Relaxed crystal structures

Sr2MnTaO6 (I4/m), relaxed in r2SCAN:
{"group": "I4/m", "cell": {"a": 5.447, "c": 8.413}, "sites": [["Sr", "4d", 0, 0.5, 0.25], ["Mn", "2a", 0, 0, 0], ["Ta", "2b", 0, 0, 0.5], ["O", "4e", 0, 0, 0.2656], ["O", "8h", 0.205, 0.2861, 0]]}

Sr3Mn2TiO9 (P-3m1), relaxed in r2SCAN:
{"group": "P-3m1", "cell": {"a": 5.412, "c": 6.629}, "sites": [["Sr", "1b", 0, 0, 0.5], ["Sr", "2d", "1/3", "2/3", 0.8286], ["Ti", "1a", 0, 0, 0], ["Mn", "2d", "1/3", "2/3", 0.3359], ["O", "3f", 0.5, 0, 0.5], ["O", "6i", 0.1696, 0.3392, 0.17]]}

Sr3PtHf2O9 (P21/c), relaxed in r2SCAN:
{"group": "P2_1/c", "cell": {"a": 14.003, "b": 5.711, "c": 9.893, "beta": 90.09}, "sites": [["Pt", "2a", 0, 0, 0], ["Pt", "2b", 0.5, 0, 0], ["Hf", "4e", 0.3347, 0.0014, 0.6677], ["Hf", "4e", 0.1653, 0.001, 0.3343], ["Sr", "4e", 0.0789, 0.5257, 0.1675], ["Sr", "4e", 0.4185, 0.5217, 0.8356], ["Sr", "4e", 0.7486, 0.5184, 0.5012], ["O", "4e", 0.1012, 0.9926, 0.1456], ["O", "4e", 0.4376, 0.9893, 0.8169], ["O", "4e", 0.7707, 0.989, 0.4776], ["O", "4e", 0.2507, 0.7784, 0.7807], ["O", "4e", 0.5832, 0.773, 0.4472], ["O", "4e", 0.919, 0.7833, 0.1128], ["O", "4e", 0.3992, 0.7789, 0.071], ["O", "4e", 0.729, 0.7812, 0.7364], ["O", "4e", 0.0627, 0.7746, 0.4082]]}

Sr3PtSn2O9 (P21/c), relaxed in r2SCAN:
{"group": "P2_1/c", "cell": {"a": 13.92, "b": 5.681, "c": 9.843, "beta": 90.11}, "sites": [["Pt", "2a", 0, 0, 0], ["Pt", "2b", 0.5, 0, 0], ["Sn", "4e", 0.3339, 0.0019, 0.6679], ["Sn", "4e", 0.1662, 0.0007, 0.3345], ["Sr", "4e", 0.0795, 0.5348, 0.1678], ["Sr", "4e", 0.4167, 0.5305, 0.8361], ["Sr", "4e", 0.748, 0.5258, 0.502], ["O", "4e", 0.1064, 0.9887, 0.1421], ["O", "4e", 0.4415, 0.9842, 0.8111], ["O", "4e", 0.7715, 0.989, 0.4771], ["O", "4e", 0.2503, 0.7814, 0.7829], ["O", "4e", 0.5834, 0.7828, 0.4543], ["O", "4e", 0.9181, 0.7892, 0.1208], ["O", "4e", 0.3936, 0.7851, 0.0695], ["O", "4e", 0.7274, 0.7836, 0.7367], ["O", "4e", 0.0579, 0.7848, 0.4054]]}

Sr3PtZr2O9 (P21/c), relaxed in r2SCAN:
{"group": "P2_1/c", "cell": {"a": 14.049, "b": 5.737, "c": 9.929, "beta": 90.05}, "sites": [["Pt", "2a", 0, 0, 0], ["Pt", "2b", 0.5, 0, 0], ["Zr", "4e", 0.3351, 0.0015, 0.6678], ["Zr", "4e", 0.1649, 0.0011, 0.3344], ["Sr", "4e", 0.0786, 0.528, 0.1679], ["Sr", "4e", 0.4185, 0.5241, 0.8358], ["Sr", "4e", 0.7484, 0.5209, 0.501], ["O", "4e", 0.1011, 0.9919, 0.1447], ["O", "4e", 0.4386, 0.9883, 0.8172], ["O", "4e", 0.7721, 0.9864, 0.4757], ["O", "4e", 0.2505, 0.7811, 0.7832], ["O", "4e", 0.5826, 0.7732, 0.4485], ["O", "4e", 0.9193, 0.7857, 0.1134], ["O", "4e", 0.399, 0.7808, 0.0706], ["O", "4e", 0.7273, 0.7844, 0.7354], ["O", "4e", 0.0616, 0.7749, 0.4087]]}

Sr3PtTi2O9 (C2/m), relaxed in r2SCAN:
{"group": "C2/m", "cell": {"a": 9.588, "b": 5.529, "c": 13.612, "beta": 90.32}, "sites": [["Sr", "4i", 0.0017, 0, 0.2497], ["Sr", "4i", 0.3333, 0, 0.9165], ["Sr", "4i", 0.3342, 0, 0.4173], ["Pt", "2a", 0, 0, 0], ["Pt", "2c", 0, 0, 0.5], ["Ti", "4i", 0.3326, 0, 0.6676], ["Ti", "4i", 0.3339, 0, 0.1676], ["O", "4i", 0.1547, 0, 0.5985], ["O", "4i", 0.1819, 0, 0.072], ["O", "4i", 0.489, 0, 0.2615], ["O", "8j", 0.0704, 0.252, 0.9079], ["O", "8j", 0.0982, 0.2521, 0.4215], ["O", "8j", 0.2387, 0.2499, 0.2441]]}

Sr3PtHfSnO9 (P21/c), relaxed in r2SCAN:
{"group": "P2_1/c", "cell": {"a": 13.961, "b": 5.694, "c": 9.87, "beta": 90.08}, "sites": [["Pt", "2a", 0, 0, 0], ["Pt", "2b", 0.5, 0, 0], ["Hf", "4e", 0.3334, 0.0004, 0.6674], ["Sn", "4e", 0.165, 0.0019, 0.3346], ["Sr", "4e", 0.0795, 0.536, 0.1672], ["Sr", "4e", 0.4185, 0.5201, 0.8353], ["Sr", "4e", 0.7477, 0.5203, 0.5026], ["O", "4e", 0.1068, 0.9888, 0.1408], ["O", "4e", 0.4363, 0.9899, 0.8173], ["O", "4e", 0.7711, 0.9899, 0.4793], ["O", "4e", 0.2494, 0.7764, 0.7805], ["O", "4e", 0.5832, 0.7735, 0.4459], ["O", "4e", 0.9185, 0.7915, 0.1217], ["O", "4e", 0.3996, 0.7781, 0.0719], ["O", "4e", 0.7299, 0.7811, 0.7362], ["O", "4e", 0.057, 0.7852, 0.4052]]}

Sr3PtHfTiO9 (P21/c), relaxed in r2SCAN:
{"group": "P2_1/c", "cell": {"a": 13.821, "b": 5.614, "c": 9.751, "beta": 90.23}, "sites": [["Pt", "2a", 0, 0, 0], ["Pt", "2b", 0.5, 0, 0], ["Hf", "4e", 0.331, 0.0005, 0.6663], ["Ti", "4e", 0.1642, -0.0001, 0.3352], ["Sr", "4e", 0.0775, 0.5145, 0.1685], ["Sr", "4e", 0.4145, 0.5138, 0.8336], ["Sr", "4e", 0.7575, 0.5099, 0.5011], ["O", "4e", 0.0964, 0.9975, 0.1559], ["O", "4e", 0.4352, 0.9948, 0.8164], ["O", "4e", 0.7717, 0.9942, 0.4875], ["O", "4e", 0.2472, 0.7605, 0.7748], ["O", "4e", 0.5866, 0.7673, 0.4443], ["O", "4e", 0.9189, 0.7673, 0.1065], ["O", "4e", 0.3981, 0.7768, 0.0686], ["O", "4e", 0.7408, 0.7757, 0.7362], ["O", "4e", 0.0702, 0.7689, 0.4075]]}

Sr3PtHf2O9 (P21/c), relaxed in HSE06:
{"group": "P2_1/c", "cell": {"a": 13.974, "b": 5.707, "c": 9.877, "beta": 90.04}, "sites": [["Pt", "2a", 0, 0, 0], ["Pt", "2b", 0.5, 0, 0], ["Hf", "4e", 0.3351, 0.0015, 0.6677], ["Hf", "4e", 0.165, 0.0009, 0.3343], ["Sr", "4e", 0.079, 0.526, 0.1677], ["Sr", "4e", 0.4183, 0.5224, 0.8357], ["Sr", "4e", 0.7486, 0.5186, 0.501], ["O", "4e", 0.1007, 0.9914, 0.1451], ["O", "4e", 0.4381, 0.9886, 0.8174], ["O", "4e", 0.7707, 0.9884, 0.4775], ["O", "4e", 0.2506, 0.779, 0.781], ["O", "4e", 0.5825, 0.7726, 0.4476], ["O", "4e", 0.9194, 0.7841, 0.1124], ["O", "4e", 0.3995, 0.78, 0.0708], ["O", "4e", 0.7289, 0.7816, 0.7366], ["O", "4e", 0.0621, 0.774, 0.4086]]}

Sr3PtHf2O9 (P21/c), relaxed in r2SCAN:
{"group": "P2_1/n", "cell": {"a": 5.718, "b": 17.137, "c": 8.076, "beta": 89.97}, "sites": [["Hf", "2a", 0, 0, 0], ["Hf", "2d", 0, 0, 0.5], ["Pt", "4e", 0.001, 0.3337, -0.0017], ["Hf", "4e", 0.0021, 0.3332, 0.4993], ["Sr", "4e", 0.9954, 0.177, 0.2505], ["Sr", "4e", 0.9967, 0.5082, 0.2431], ["Sr", "4e", 0.9964, 0.8373, 0.2545], ["O", "4e", 0.0631, 0.9936, 0.25], ["O", "4e", 0.0591, 0.331, 0.2459], ["O", "4e", 0.0593, 0.6656, 0.2481], ["O", "4e", 0.7276, 0.2612, 0.0279], ["O", "4e", 0.725, 0.593, 0.036], ["O", "4e", 0.7146, 0.927, 0.0307], ["O", "4e", 0.7207, 0.2574, 0.4696], ["O", "4e", 0.7166, 0.5951, 0.4646], ["O", "4e", 0.7194, 0.925, 0.472]]}

Sr3PtHf2O9 (Cmcm), relaxed in r2SCAN:
{"group": "Cmcm", "cell": {"a": 9.544, "b": 10.724, "c": 7.705}, "sites": [["Pt", "4a", 0, 0, 0], ["Hf", "8e", 0.3334, 0, 0], ["Sr", "4c", 0, 0.2476, 0.25], ["Sr", "8g", 0.3342, 0.2617, 0.25], ["O", "4c", 0, 0.9339, 0.25], ["O", "8g", 0.3343, 0.9326, 0.25], ["O", "8f", 0, 0.6241, 0.0533], ["O", "16h", 0.1642, 0.1244, 0.0479]]}
